Relaxed structures: FeIr on amorphous Al2O3

The learned potential PET-MAD made the oxide and the electrode by melting and quenching. DFT then relaxed the atoms toward forces of 0.1 eV/Å.

A periodic stack of oxide and electrode (Al58Fe47Ir46O87), relaxed in r2SCAN:
238
Lattice="10.5 0 0 0 10.5 0 0 0 26.3932" pbc="T T T"
O 10.166 0.012 0.1
O 7.71 8.712 0.198
Al 10.012 3.685 0.565
O 1.977 6.17 0.572
O 7.045 5.989 0.756
Al 0.361 6.658 0.808
O 4.457 1.946 1.151
O 1.288 3.497 1.226
O 9.246 2.21 1.285
O 4.187 4.859 1.279
Al 5.098 0.119 1.397
O 6.857 0.467 1.421
O 6.63 3.479 1.375
O 2.545 9.872 1.383
O 9.99 5.26 1.518
Al 10.072 0.68 1.741
Al 7.543 2.034 1.7
O 5.679 8.827 1.873
Al 7.447 9.286 1.881
Al 4.952 3.406 1.994
Al 2.851 5.759 2.002
O 0.406 8.014 1.998
O 0.966 1.318 2.522
Al 7.2 6.144 2.491
Al 1.977 8.636 2.481
O 3.21 7.41 2.645
O 9.083 9.933 2.573
Al 2.623 0.639 2.83
O 7.98 7.721 2.76
O 4.391 0.249 3.036
Al 1.412 3.111 2.965
Al 4.877 7.829 3.077
O 8.054 4.852 3.338
Al 9.788 4.997 3.283
O 5.651 6.26 3.329
Al 9.607 8.183 3.29
O 7.691 2.083 3.414
O 2.175 4.935 3.427
O 2.922 2.329 3.475
O 5.454 3.591 3.668
O 1.843 9.787 3.833
O 10.173 6.516 3.943
O 10.487 3.55 4
Al 7.223 3.58 4.29
O 4.959 8.712 4.575
Al 5.152 10.461 4.611
Al 5.043 5.048 4.692
Al 8.201 1.084 4.781
O 10.127 8.672 4.939
O 6.809 0.142 4.99
O 9.957 0.895 5.097
Al 3.22 2.423 5.212
Al 2.502 5.372 5.19
O 3.925 6.421 5.229
Al 0.641 10.06 5.167
O 3.695 4.067 5.516
O 6.567 4.731 5.522
O 3.909 0.832 5.577
O 8.359 2.778 5.573
Al 10.376 7.024 5.639
Al 10.28 2.619 5.711
O 1.573 2.526 5.835
Al 4.726 7.76 6.022
O 1.269 6.096 6.163
O 8.894 6.555 6.325
Al 7.373 5.803 6.636
O 1.562 9.84 6.595
O 6.171 7.102 6.696
Al 3.151 10.449 7.015
O 4.123 8.971 7.084
Fe 7.899 2.729 7.471
Fe 1.854 3.084 7.717
Ir 9.204 0.43 8.338
Ir 6.41 0.977 8.267
Ir 9.292 7.058 8.411
Fe 7.668 8.98 8.375
Ir 10.033 2.946 8.535
Fe 5.628 3.458 8.488
Ir 1.304 6.107 8.487
Ir 3.864 1.659 8.636
Fe 6.107 6.873 8.633
Ir 0.776 8.906 8.587
Fe 5.161 9.33 8.717
Ir 7.841 4.899 8.809
Ir 1.249 0.963 8.977
Ir 3.386 4.395 9.056
Fe 3.505 6.976 9.284
Fe 3.005 9.425 9.745
Fe 7.401 0.383 10.331
Ir 10.072 4.848 10.276
Fe 9.125 9.18 10.302
Ir 5.801 5.045 10.424
Fe 1.433 3.068 10.468
Fe 5.619 2.108 10.636
Ir 7.957 3.05 10.564
Ir 7.854 6.975 10.569
Ir 0.228 7.338 10.622
Ir 9.822 1.203 10.73
Ir 5.321 7.763 10.805
Ir 3.124 1.104 10.954
Ir 2.059 5.546 10.992
Fe 1.074 9.776 11.129
Fe 5.127 10.203 11.3
Ir 3.777 3.605 11.491
Fe 2.762 7.816 11.648
Fe 8.373 5.008 12.141
Fe 9.979 3.177 12.299
Ir 7.228 9.147 12.273
Fe 4.264 5.856 12.354
Ir 1.205 1.379 12.636
Ir 7.601 1.361 12.629
Ir 6.15 3.712 12.653
Fe 0.163 5.703 12.802
Fe 9.043 7.513 12.772
Fe 9.64 10.157 12.785
Ir 6.606 6.517 12.886
Ir 2.958 9.96 13.049
Fe 1.904 3.836 13.154
Ir 0.893 8.189 13.226
Fe 3.858 1.838 13.311
Fe 4.673 8.177 13.274
Ir 5.508 10.467 13.827
Fe 2.447 6.146 13.88
Ir 8.231 3.54 14.134
Fe 4.195 4.109 14.232
Ir 9.858 1.676 14.441
Fe 6.162 2.179 14.672
Fe 1.029 10.23 14.721
Fe 7.984 10.489 14.742
Fe 10.487 4.272 14.801
Ir 8.594 6.049 14.792
Ir 6.834 8.227 14.793
Fe 1.916 2.023 15.049
Ir 4.812 6.47 15.028
Fe 2.827 8.287 15.026
Ir 9.537 8.548 15.074
Fe 6.488 4.51 15.508
Fe 0.663 6.544 15.475
Fe 3.592 0.016 15.56
Ir 2.225 4.356 15.898
Fe 4.157 2.374 15.979
Fe 6.102 0.223 16.306
Ir 8.159 2.104 16.459
Fe 5.072 8.541 16.646
Fe 1.071 8.675 16.637
Ir 9.843 0.159 16.722
Ir 0.209 2.657 16.79
Fe 2.946 6.66 16.793
Ir 6.84 6.535 16.884
Ir 4.558 4.756 17.045
Ir 7.791 8.965 17.115
Fe 1.794 0.582 17.217
Ir 8.641 4.482 17.338
Ir 9.464 6.923 17.295
Ir 5.96 2.567 17.582
Fe 0.577 4.919 17.749
Fe 4.375 0.724 17.888
Fe 2.735 2.823 17.853
Ir 3.117 9.082 17.998
Fe 7.491 0.587 18.233
Ir 1.325 7.117 18.522
Fe 6.463 4.738 18.57
Fe 9.87 9.068 18.556
Al 3.357 5.369 19.139
O 2.632 3.791 19.5
Al 8.816 4.645 19.932
O 3.662 8.725 19.933
O 6.804 0.08 20.129
O 7.076 5.319 20.231
Al 5.126 9.621 20.267
O 8.238 2.903 20.392
O 0.007 3.901 20.436
O 6.211 8.121 20.418
O 9.389 8.721 20.394
O 1.35 7.294 20.581
Al 7.709 9.068 20.632
O 4.16 5.867 20.651
O 0.771 1.568 20.79
Al 1.706 3.246 20.847
Al 5.836 6.413 20.775
Al 7.193 1.638 20.984
Al 9.727 2.299 21.209
Al 10.247 7.454 21.239
Al 2.665 8.24 21.247
O 9.437 5.914 21.258
O 8.654 0.904 21.813
O 2.875 2.154 21.811
O 4.699 10.296 21.799
Al 1.728 0.819 22.041
O 1.838 4.707 22.041
O 1.802 9.566 21.995
O 6.112 2.129 22.24
Al 0.056 4.805 22.184
O 7.74 8.936 22.406
O 6.169 6.335 22.536
Al 4.401 2.443 22.572
Al 3.32 5.543 22.563
O 3.327 7.383 22.586
O 10.113 3.151 22.714
O 4.586 4.194 22.766
O 0.074 7.716 22.988
Al 6.679 7.844 23.259
Al 8.44 10.43 23.284
Al 6.15 4.778 23.399
O 7.59 3.781 23.515
Al 5.194 10.371 23.455
O 0.861 0.588 23.583
Al 0.931 9.238 23.571
O 6.841 0.308 23.932
O 9.98 5.297 23.858
O 5.248 8.646 23.902
O 4.302 1.351 23.979
Al 7.127 2.081 24.014
Al 9.306 3.629 24.239
Al 9.51 6.904 24.232
O 9.582 9.508 24.278
O 8.889 1.644 24.434
O 3.252 5.894 24.382
Al 3.732 7.654 24.395
O 7.705 7.175 24.539
O 2.347 8.93 24.795
Al 0.082 1.199 25.065
O 5.806 5.045 25.113
O 0.317 3.038 25.38
O 6.264 2.548 25.463
O 3.519 3.464 25.566
Al 4.607 1.935 25.692
Al 4.116 5.291 25.798
O 10.085 7.461 25.841
O 1.902 1.18 25.855
O 8.654 4.112 25.884
O 4.765 7.186 25.919
Al 9.296 9.073 25.951
Al 2.763 10.164 26.044
O 4.494 0.024 26.083
Al 1.974 2.913 26.104
Al 6.576 7.311 26.077
Al 6.949 4.281 26.228

A periodic stack of oxide and electrode (Al58Fe47Ir46O87), relaxed in r2SCAN:
238
Lattice="10.5 0 0 0 10.5 0 0 0 27.0212" pbc="T T T"
O 6.125 3.408 0.413
Al 2.809 5.668 0.359
Al 0.327 0.302 0.547
O 8.954 4.485 0.511
O 6.505 5.886 0.514
Al 5.746 1.686 0.627
O 4.005 1.209 0.723
O 2.964 3.979 0.758
Al 3.528 9.968 0.9
O 1.013 5.852 0.959
Al 1.114 7.718 1.049
O 1.719 9.667 0.957
Al 2.693 2.368 1.062
Al 7.338 4.507 1.248
Al 5.714 7.419 1.219
O 9.823 8.113 1.228
O 4.134 6.438 1.543
Al 10.17 5.06 1.676
O 4.947 9.227 1.697
O 10.231 1.045 2.034
O 6.324 1.26 2.226
O 8.05 9.628 2.374
O 6.753 7.394 2.619
O 1.97 7.516 2.642
Al 6.321 9.993 2.627
O 9.154 6.111 2.682
O 2.388 2.061 2.779
O 0.226 3.84 2.805
Al 8.633 7.911 2.84
O 7.494 4.035 2.894
Al 3.353 6.349 3.146
Al 0.66 2.14 3.186
Al 9.226 0.202 3.274
Al 6.796 2.535 3.59
O 2.753 4.801 3.778
O 10.036 9.03 3.768
Al 0.894 7.901 3.927
O 5.052 2.85 3.985
O 8.098 1.337 4.085
Al 8.159 5.388 4.059
Al 3.221 3.028 4.155
O 6.078 9.355 4.223
O 4.301 7.343 4.303
Al 0.773 4.709 4.386
Al 6.208 7.421 4.381
O 0.151 0.941 4.452
O 8.176 7.37 4.556
O 0.847 6.435 4.83
O 1.393 3.107 4.949
O 6.496 5.645 4.866
O 9.483 4.657 5.004
O 1.739 8.924 5.048
O 7.097 3.11 5.487
Al 3.303 8.207 5.511
Al 0.141 9.807 5.531
O 3.574 1.843 5.601
Al 5.289 2.435 5.778
Al 8.085 1.501 5.942
Al 5.867 9.775 5.889
Al 0.619 1.922 5.975
O 4.113 9.627 6.125
O 6.297 0.925 6.154
O 9.048 10.419 6.209
Al 8.299 7.524 6.316
O 6.549 8.159 6.345
Al 6.609 4.674 6.415
O 10.025 8.121 6.42
O 9.579 2.562 6.494
O 1.347 0.416 6.56
O 2.768 6.941 6.568
Al 3.189 0.563 6.748
O 4.976 3.975 6.653
Al 0.947 6.9 6.693
Al 9.382 4.418 6.826
O 8.117 5.808 6.879
O 0.383 5.295 7.156
Fe 9.516 9.422 8.04
Fe 5.816 7.774 8.171
Fe 3.503 6.598 8.282
Fe 1.213 0.346 8.626
Ir 4.698 3.403 8.624
Ir 9.98 2.362 8.71
Ir 7.579 3.325 8.751
Ir 2.047 3.054 9.011
Ir 7.387 5.91 9.03
Ir 1.126 8.332 9.022
Ir 7.931 0.591 9.057
Ir 3.656 0.891 9.072
Ir 1.17 5.496 9.111
Fe 3.596 8.837 9.283
Fe 5.709 9.805 9.594
Ir 7.775 8.466 9.672
Fe 5.966 1.803 9.878
Fe 9.832 7.017 9.968
Ir 9.514 4.476 10.269
Ir 3.73 5.15 10.296
Fe 5.448 6.946 10.369
Ir 9.906 9.979 10.466
Fe 6.102 4.345 10.583
Ir 0.843 1.649 10.816
Fe 2.197 7.093 10.758
Fe 3.767 2.678 10.866
Ir 8.751 1.997 11.022
Ir 2.119 9.921 11.014
Ir 1.516 4.178 11.353
Fe 7.834 6.281 11.368
Ir 4.52 0.352 11.556
Ir 7.301 10.421 11.577
Fe 4.207 8.311 11.958
Fe 9.123 8.355 12.12
Fe 5.918 2.362 12.283
Ir 7.927 4.02 12.308
Ir 0.051 6.169 12.27
Fe 5.638 5.655 12.765
Ir 3.011 5.998 12.8
Ir 6.624 7.996 12.833
Ir 2.418 1.961 12.919
Fe 10.407 2.41 12.942
Fe 1.673 8.145 12.854
Fe 4.04 3.808 13.028
Ir 0.393 10.317 13.03
Fe 7.847 1.692 13.536
Fe 3.104 10.076 13.459
Fe 5.704 10.234 13.585
Ir 8.304 6.09 13.919
Ir 1.223 4.335 13.981
Ir 8.354 9.772 13.989
Ir 4.199 7.801 14.432
Ir 10.202 7.91 14.352
Fe 4.58 1.767 14.53
Ir 6.424 3.826 14.506
Ir 9.21 3.753 14.587
Fe 2.031 6.534 15.031
Fe 1.82 1.03 15.139
Ir 9.786 1.202 15.103
Fe 4.264 5.114 15.177
Fe 6.211 6.617 15.187
Fe 1.873 8.992 15.264
Fe 2.782 3.253 15.416
Fe 6.602 8.992 15.451
Ir 6.751 0.996 15.714
Ir 10.29 5.72 15.732
Ir 4.158 10.056 15.799
Fe 8.431 7.53 16.229
Fe 9.716 9.523 16.232
Fe 7.725 5.074 16.336
Fe 0.499 3.013 16.496
Fe 8.312 2.734 16.591
Fe 5.568 3.066 16.724
Fe 3.224 6.743 17.124
Ir 0.897 7.658 17.174
Fe 5.277 8.137 17.167
Ir 3.35 1.639 17.317
Ir 1.348 10.419 17.293
Ir 5.393 5.635 17.454
Fe 3.459 4.092 17.67
Ir 1.289 5.111 17.708
Ir 7.54 9.553 17.769
Fe 5.312 0.193 17.878
Ir 9.582 0.921 17.891
Ir 9.352 6.054 18.131
Fe 3.253 9.113 18.174
Ir 7.193 1.664 18.466
Ir 7.296 4.251 18.594
Fe 7.226 7.179 18.553
Fe 9.683 8.653 18.618
Fe 9.694 3.522 18.703
Fe 1.499 2.216 18.799
Fe 5.037 2.751 19.082
O 3.324 8.353 19.954
Al 10.174 0.485 20.152
O 0.215 4.217 20.233
O 6.456 7.011 20.357
O 0.262 9.177 20.408
Al 6.029 4.983 20.546
O 0.923 1.629 20.559
Al 4.752 7.541 20.671
O 5.121 3.296 20.935
Al 1.876 8.633 20.897
Al 0.236 5.813 21.05
O 4.399 5.752 20.965
O 9.401 6.972 21.306
O 9.065 0.106 21.452
Al 0.548 3.079 21.649
Al 7.668 6.863 21.637
O 1.599 6.989 21.559
Al 9.414 8.874 21.727
Al 3.732 4.305 21.844
O 6.623 0.686 21.881
O 5.13 8.759 21.876
O 2.358 3.152 22.012
O 7.004 5.334 22.181
O 2.32 9.696 22.278
Al 5.603 2.053 22.353
O 7.795 8.411 22.412
O 0.392 4.814 22.517
Al 8.309 1.38 22.575
O 9.742 2.389 22.579
Al 6.697 9.703 22.846
O 4.191 0.878 22.967
Al 4.059 9.534 23.013
O 7.122 2.721 23.087
O 4.557 3.318 23.18
Al 2.236 6.747 23.209
O 10.364 9.066 23.185
O 3.239 5.368 23.285
Al 3.053 2.167 23.355
Al 1.164 10.207 23.531
Al 7.224 4.348 23.649
O 3.242 8.049 23.932
O 8.004 0.194 23.991
O 1.515 1.34 24.034
Al 10.437 5.111 24.108
O 5.565 9.461 24.2
O 0.807 6.656 24.302
Al 4.089 4.438 24.521
O 8.713 4.849 24.525
Al 10.44 8.159 24.684
O 5.946 4.602 24.85
O 3.023 3.044 24.99
O 1.253 9.346 25.154
Al 1.433 2.505 25.418
O 0.403 3.936 25.379
Al 8.138 0.737 25.638
O 9.11 7.721 25.592
Al 2.747 8.475 25.551
O 8.671 2.286 25.92
Al 9.205 3.841 25.929
Al 5.748 9.546 25.913
O 3.975 5.465 26.001
O 4.012 9.424 26.295
O 6.463 0.618 26.401
Al 5.536 4.867 26.522
O 9.311 10.269 26.667
O 2.294 7.362 26.761
O 6.762 8.468 26.945
O 1.333 1.706 26.992
Al 8.632 8.591 26.98

A periodic stack of oxide and electrode (Al58Fe47Ir46O87), relaxed in r2SCAN:
238
Lattice="10.5 0 0 0 10.5 0 0 0 26.9303" pbc="T T T"
O 4.545 2.408 0.031
O 10.038 7.276 0.037
O 6.753 4.109 0.143
O 5.842 10.251 0.197
Al 5.703 8.543 0.257
Al 0.589 3.323 0.376
O 0.239 1.573 0.484
Al 5.073 4.101 0.471
O 7.372 7.968 0.716
Al 2.32 5.279 0.794
Al 5.586 1.229 0.964
O 0.293 9.507 1.064
O 4.286 8.138 1.18
Al 7.87 3.436 1.257
O 2.143 3.557 1.338
O 9.635 3.906 1.316
O 7.295 1.721 1.446
Al 0.143 7.779 1.703
O 1.399 6.381 1.824
Al 0.673 0.54 1.889
O 4.813 3.994 2.259
Al 3.259 2.688 2.441
O 9.134 6.838 2.442
O 4.627 1.333 2.462
Al 7.523 7.609 2.482
Al 7.925 0.533 2.627
O 2.202 0.98 2.574
Al 9.4 5.085 2.708
O 6.008 6.673 2.712
O 9.682 0.726 2.832
O 7.711 4.433 2.757
Al 4.456 7.601 2.796
O 7.366 9.346 2.985
Al 6.037 4.931 3.197
Al 3.607 0.19 3.36
O 0.725 8.119 3.429
O 3.44 6.394 3.571
Al 1.614 6.508 3.597
O 4.184 9.061 3.828
O 0.253 5.097 3.911
O 2.606 3.305 3.977
O 7.645 1.233 4.194
Al 9.584 0.937 4.639
O 7.438 7.441 4.827
Al 7.389 9.162 4.837
O 0.761 0.039 4.919
O 6.145 4.932 4.921
Al 0.029 8.92 4.853
O 3.541 0.865 4.96
O 10.03 2.596 5.023
Al 1.09 3.45 4.979
O 8.989 9.782 5.079
Al 3.586 2.676 5.407
Al 3.518 6.143 5.411
O 1.784 6.398 5.372
Al 6.597 1.354 5.584
O 5.326 2.526 5.718
Al 0.026 5.884 5.724
Al 4.436 9.061 5.717
O 6.055 10.046 5.654
Al 7.31 5.982 5.783
O 8.852 5.111 5.899
O 10.159 7.59 5.92
Al 2.063 0.452 6.04
O 3.802 4.495 5.954
O 1.974 2.287 6.107
O 4.602 7.33 6.08
O 7.834 2.273 6.502
Al 5.49 4.144 6.528
O 0.621 4.393 6.46
O 2.886 9.448 6.465
Al 9.345 3.408 6.572
O 6.565 5.376 7.309
Fe 0.014 8.27 7.647
Ir 10.41 0.339 8.138
Fe 8.05 1.387 8.16
Ir 1.955 2.058 8.225
Fe 1.397 4.581 8.312
Fe 4.854 6.369 8.464
Ir 2.166 9.437 8.522
Ir 4.045 3.553 8.701
Ir 8.386 9.169 8.696
Fe 7.815 4.677 8.85
Ir 9.91 2.797 9.025
Ir 9.295 6.82 9.345
Ir 4.029 1.005 9.38
Ir 6.203 2.501 9.387
Ir 1.45 7.03 9.446
Ir 4.427 8.825 9.36
Ir 6.349 10.39 9.529
Ir 6.679 7.485 9.827
Fe 0.041 9.109 9.947
Ir 3.061 5.263 10.244
Fe 1.366 0.719 10.258
Fe 0.023 4.862 10.339
Ir 8.796 0.579 10.442
Fe 1.862 3.033 10.43
Ir 5.788 4.95 10.482
Ir 8.127 3.262 11.008
Fe 4.435 7.206 11.075
Ir 2.409 8.983 11.144
Fe 4.207 2.874 11.19
Fe 8.101 5.807 11.243
Ir 8.42 8.431 11.621
Fe 6.457 1.433 11.652
Fe 0.071 7.187 11.716
Fe 5.997 9.294 11.738
Ir 10.357 2.147 11.883
Ir 3.968 0.437 11.98
Fe 0.203 9.995 12.053
Fe 2.369 6.793 12.169
Ir 1.625 4.422 12.458
Fe 2.16 1.838 12.743
Fe 9.529 4.498 12.702
Ir 4.363 4.911 12.739
Ir 6.211 6.87 12.694
Fe 8.299 0.05 12.833
Ir 6.991 4.505 13.326
Fe 5.312 2.65 13.509
Fe 8.616 6.661 13.52
Ir 4.154 8.663 13.476
Fe 1.645 8.739 13.723
Ir 8.29 2.263 13.765
Fe 0.382 6.179 13.877
Fe 9.781 8.743 13.929
Ir 5.879 0.291 13.959
Fe 0.128 0.686 14.102
Fe 0.286 3.19 14.291
Fe 7.046 8.575 14.254
Ir 2.903 3.446 14.53
Ir 2.849 6.205 14.501
Ir 2.967 0.375 14.583
Fe 4.957 4.714 15.254
Fe 6.92 6.139 15.293
Fe 8.44 10.273 15.277
Fe 9.225 4.879 15.365
Fe 4.863 7.312 15.439
Fe 4.58 2.058 15.725
Ir 7.191 3.514 15.766
Fe 0.786 7.291 15.819
Fe 8.954 7.618 15.949
Fe 2.78 8.532 15.926
Fe 9.469 1.965 16.037
Fe 1.24 4.608 15.996
Fe 0.442 9.846 16.059
Fe 4.88 9.847 16.105
Fe 1.692 1.995 16.193
Fe 6.731 1.049 16.266
Ir 6.71 8.22 16.894
Ir 3.498 3.771 17.335
Ir 5.125 5.872 17.449
Ir 2.494 6.221 17.401
Ir 2.499 10.406 17.514
Fe 7.658 5.603 17.606
Ir 10.175 5.82 17.573
Ir 8.84 10.04 17.678
Ir 5.935 3.469 17.941
Ir 0.302 1.191 17.981
Ir 4.686 1.224 18.006
Ir 8.847 3.388 18.004
Ir 4.141 8.227 17.959
Fe 0.763 8.271 18.016
Fe 0.972 3.75 18.308
Ir 8.713 7.649 18.506
Ir 7.281 1.329 18.58
Fe 6.051 9.711 18.708
O 1.539 4.891 20.04
Al 2.19 6.577 20.012
O 3.674 7.641 20.011
O 0.904 7.859 20.003
Al 7.164 3.78 20.054
O 8.819 3.183 20.2
O 5.444 9.927 20.479
O 0.751 2.258 20.777
Al 8.58 6.633 20.768
O 7.271 5.394 20.871
Al 3.964 9.121 20.888
Al 0.928 9.306 20.924
O 2.49 10.184 20.872
O 10.112 10.453 20.932
Al 6.145 0.972 21.051
Al 9.489 1.771 21.057
O 3.103 2.676 21.271
O 6.088 2.867 21.299
Al 1.573 3.745 21.293
O 7.852 0.787 21.36
O 8.046 8.182 21.354
Al 2.052 1.261 21.489
Al 8.62 9.738 21.677
Al 4.524 3.437 21.83
O 4.649 5.164 21.819
O 2.252 6.53 21.953
O 9.662 6.129 22.169
Al 6.379 5.384 22.362
O 5.244 0.69 22.606
O 4.083 8.561 22.557
O 0.725 8.753 22.606
O 9.52 2.391 22.74
Al 3.927 6.679 22.69
Al 0.689 6.982 22.667
O 1.394 0.993 23.103
O 1.536 3.839 23.081
O 5.795 6.783 23.188
O 9.01 9.947 23.395
O 7.559 4.611 23.459
O 4.478 3.259 23.653
Al 0.288 10.178 23.729
Al 0.466 2.5 23.94
Al 8.342 3.041 23.866
Al 9.165 5.595 23.924
Al 4.668 9.712 23.856
Al 5.421 1.78 23.963
Al 2.904 4.06 24.235
O 3.433 5.806 24.3
O 0.278 6.437 24.298
O 6.456 9.359 24.322
O 7.187 1.721 24.414
Al 6.585 7.577 24.473
Al 7.871 10.477 24.622
O 9.652 3.934 24.691
O 4.33 0.747 24.839
O 10.199 1.158 24.92
O 8.219 7.043 24.878
O 3.747 8.662 25.052
O 2.202 2.788 25.316
O 0.806 9.402 25.261
Al 3.872 6.844 25.743
Al 0.715 6.513 25.939
O 5.61 7.26 25.903
Al 3.255 1.507 26.002
Al 2.37 9.117 26.039
O 8.711 9.8 26.073
Al 10.397 0.078 26.348
O 2.217 7.31 26.397
Al 8.595 8.022 26.373
O 1.051 4.899 26.524
O 2.524 0.172 26.795
O 3.9 5.34 26.919

A periodic stack of oxide and electrode (Al58Fe47Ir46O87), relaxed in r2SCAN:
238
Lattice="10.5 0 0 0 10.5 0 0 0 27.1102" pbc="T T T"
O 7.637 9.879 0.15
O 4.476 3.062 0.313
O 5.473 7.795 0.422
O 4.738 0.159 0.503
Al 3.614 1.567 0.579
Al 9.178 5.62 0.573
Al 1.996 5.998 0.64
Al 4.009 8.874 0.819
Al 9.479 9.807 0.787
O 9.637 1.063 0.88
Al 6.07 3.599 0.874
O 8.494 3.926 0.853
Al 6.425 0.317 0.973
O 6.914 2.018 0.971
O 8.024 6.734 1.041
O 0.863 9.701 0.994
O 0.292 5.558 1.238
O 2.786 7.437 1.343
Al 1.012 1.056 1.449
Al 8.695 2.339 1.693
Al 6.475 6.847 1.684
O 5.651 5.145 1.802
O 0.334 2.732 2.142
O 2.875 1.635 2.163
O 2.467 4.879 2.161
O 9.155 9.161 2.382
Al 0.785 4.418 2.532
O 3.79 9.332 2.56
O 6.466 10.116 2.595
Al 4.093 5.117 2.787
Al 2.888 7.879 3.01
O 0.661 0.483 3.208
O 8.022 2.284 3.291
O 6.815 7.636 3.311
Al 0.107 9.338 3.442
O 4.177 6.739 3.458
Al 7.778 9.255 3.539
Al 4.99 10.027 3.65
Al 3.514 2.285 3.652
Al 0.362 2.134 3.898
O 4.409 3.837 3.944
O 1.394 8.126 3.884
O 4.934 1.26 3.972
O 10.337 4.196 4.007
Al 6.712 1.74 4.303
O 1.999 2.668 4.489
Al 5.499 7.334 4.482
O 9.293 9.187 4.741
O 7.345 0.166 4.876
O 4.996 8.896 4.948
O 2.12 5.64 4.972
O 10.026 1.524 5.289
O 5.807 5.897 5.409
Al 9.831 4.892 5.541
O 10.114 6.606 5.538
Al 1.354 7.087 5.52
O 6.378 2.844 5.629
Al 2.046 4.057 5.639
Al 5.128 4.162 5.703
Al 8.791 0.375 5.831
Al 9.465 8.15 6.218
O 3.559 3.711 6.445
O 8.302 4.679 6.361
O 0.824 8.569 6.403
O 0.47 3.872 6.523
Al 7.046 5.943 6.749
O 7.866 7.527 6.678
Al 10.356 2.267 6.913
O 8.548 1.921 7.07
Al 7.343 3.301 7.132
O 9.383 9.826 7.148
O 1.079 1.128 7.338
O 5.99 4.48 7.34
Al 0.75 9.92 7.545
Fe 4.119 7.043 7.89
Ir 1.74 7.302 8.213
Ir 3.033 3.351 8.394
Ir 6.047 10.057 8.417
Fe 4.236 1.234 8.468
Ir 3.25 9.394 8.546
Fe 7.445 7.907 8.593
Fe 8.044 1.479 8.943
Ir 6.024 5.782 9.073
Fe 8.921 9.898 9.148
Fe 1.96 1.274 9.193
Ir 2.769 5.493 9.581
Fe 8.468 5.809 9.688
Fe 5.19 8.16 9.715
Fe 4.838 3.707 9.94
Ir 0.759 9.293 9.854
Fe 5.927 1.452 10.045
Ir 7.409 3.558 9.97
Ir 10.198 1.507 10.272
Ir 0.417 6.291 10.261
Fe 9.147 8.019 10.452
Fe 4.247 10.223 10.604
Ir 9.828 3.982 10.714
Fe 7.019 9.747 10.671
Fe 1.72 3.352 10.832
Fe 4.531 6.306 11.021
Ir 2.848 8.174 10.953
Fe 3.682 1.897 11.229
Fe 7.006 7.393 11.186
Fe 1.623 0.419 11.513
Fe 7.944 1.39 11.578
Ir 6.498 5.181 11.947
Ir 9.555 9.981 11.938
Fe 6.038 2.858 12.046
Fe 3.992 4.119 12.191
Ir 2.202 5.853 12.184
Fe 0.611 7.981 12.187
Ir 9.087 6.148 12.281
Fe 5.701 0.557 12.389
Ir 5.117 8.544 12.47
Fe 8.4 3.698 12.768
Fe 10.04 1.772 12.925
Fe 3.449 10.453 13.149
Ir 0.38 4.165 13.181
Fe 7.373 9.444 13.164
Ir 1.956 2.081 13.396
Ir 4.514 6.183 13.604
Ir 2.738 8.118 13.644
Ir 0.98 10.045 13.794
Ir 4.494 2.231 13.893
Ir 7.002 6.962 13.886
Ir 7.184 1.895 14.105
Fe 0.703 6.521 14.105
Ir 9.381 8.12 14.153
Fe 6.522 4.367 14.341
Ir 2.784 4.355 14.385
Ir 9.018 0.143 14.678
Fe 8.92 5.396 14.741
Ir 5.458 10.348 14.811
Fe 9.359 2.955 15.183
Fe 0.529 1.27 15.53
Fe 4.749 8.031 15.497
Fe 0.615 4.812 15.713
Ir 2.971 10.058 15.691
Ir 2.548 6.682 15.836
Ir 7.3 8.72 15.847
Fe 4.925 5.503 15.901
Ir 2.819 2.108 15.964
Fe 0.887 8.629 15.973
Fe 5.011 3.072 16.127
Fe 7.228 0.786 16.416
Ir 7.342 3.375 16.58
Ir 7.276 6.077 16.557
Fe 9.533 7.232 16.623
Fe 2.959 4.483 16.874
Fe 9.299 9.817 17.082
Fe 9.29 4.703 17.362
Ir 0.924 3.124 17.464
Ir 5.494 9.739 17.602
Ir 0.95 0.311 17.694
Ir 9.261 1.878 17.714
Fe 5.47 7.268 17.78
Ir 2.957 8.46 17.762
Ir 1.036 6.046 17.901
Ir 3.414 0.59 18.102
Ir 5.644 1.856 18.154
Ir 5.526 4.598 18.227
Ir 7.711 8.257 18.327
Fe 3.508 6.18 18.434
Fe 0.505 8.426 18.507
Fe 3.403 3.041 18.587
Ir 7.577 0.334 18.87
Fe 7.502 3.123 19.194
O 8.773 4.753 19.425
Al 7.474 5.987 19.387
Al 10.373 3.914 19.561
O 0.783 5.365 19.972
O 2.656 1.043 20.265
O 3.067 3.82 20.349
O 10.422 8.532 20.266
O 7.988 7.495 20.497
O 8.608 0.234 20.748
O 0.206 2.554 20.739
Al 4.74 4.641 20.671
O 6.424 5.6 20.934
Al 2.039 2.536 21.125
Al 2.057 5.301 21.129
Al 8.905 9.037 21.206
Al 9.172 1.806 21.295
O 7.95 3.092 21.252
O 3.675 6.016 21.369
Al 3.422 0.287 21.64
Al 1.053 8.527 21.564
O 2.738 9.1 21.725
Al 6.881 7.125 21.918
O 5.369 3.578 22.117
Al 6.997 4.305 22.08
O 1.422 6.847 22.126
O 1.623 3.996 22.272
Al 3.542 7.53 22.342
O 5.282 7.88 22.298
O 5.019 0.224 22.364
O 3.106 1.951 22.52
O 7.566 8.775 22.523
O 10.331 9.373 22.508
Al 5.968 9.381 23.023
O 9.389 1.75 23.054
O 7.468 5.765 23.121
Al 4.89 2.107 23.271
Al 0.636 6.017 23.518
O 9.87 4.783 23.64
Al 2.469 3.574 23.771
O 6.47 1.653 23.974
Al 10.083 3.079 24.027
O 9.992 7.315 24.102
O 3.108 7.853 24.079
Al 8.107 1.273 24.232
Al 10.107 9.169 24.214
O 2.071 5.306 24.255
Al 8.618 6.193 24.441
O 1.189 2.515 24.53
O 4.067 3.332 24.521
O 3.387 0.538 24.61
O 8.576 10.094 24.638
O 5.454 9.018 24.784
Al 3.687 9.373 24.883
O 0.96 9.922 25.098
O 4.752 6.121 25.248
Al 1.831 0.995 25.25
O 8.809 2.605 25.256
Al 2.91 6.437 25.308
O 7.464 7.423 25.305
Al 5.754 7.447 25.719
O 8.942 5.307 25.944
Al 8.11 8.932 25.908
Al 4.526 4.328 25.952
Al 8.054 3.819 26.215
O 6.357 4.188 26.304
O 1.468 7.034 26.28
O 9.756 8.676 26.481
O 3.057 9.029 26.469
O 3.074 5.147 26.648
Al 1.197 8.775 26.597
O 1.999 1.377 26.965
